Relaxed crystal structures

Ti3CoBe2Al3 (P-62m), relaxed in r2SCAN:
{"group": "P-62m", "cell": {"a": 6.123, "c": 3.762}, "sites": [["Ti", "3f", 0.4131, 0, 0], ["Co", "1a", 0, 0, 0], ["Be", "2d", "1/3", "2/3", 0.5], ["Al", "3g", 0.7488, 0, 0.5]]}

Sc3NiAl3B2 (P-62m), relaxed in r2SCAN:
{"group": "P-62m", "cell": {"a": 6.168, "c": 3.867}, "sites": [["Sc", "3f", 0.4224, 0, 0], ["Ni", "1a", 0, 0, 0], ["B", "2d", "1/3", "2/3", 0.5], ["Al", "3g", 0.743, 0, 0.5]]}

Ti3NiBe3Al2 (P-62m), relaxed in r2SCAN:
{"group": "P-62m", "cell": {"a": 5.917, "c": 3.905}, "sites": [["Ti", "3f", 0.4013, 0, 0], ["Ni", "1a", 0, 0, 0], ["Al", "2d", "1/3", "2/3", 0.5], ["Be", "3g", 0.7839, 0, 0.5]]}
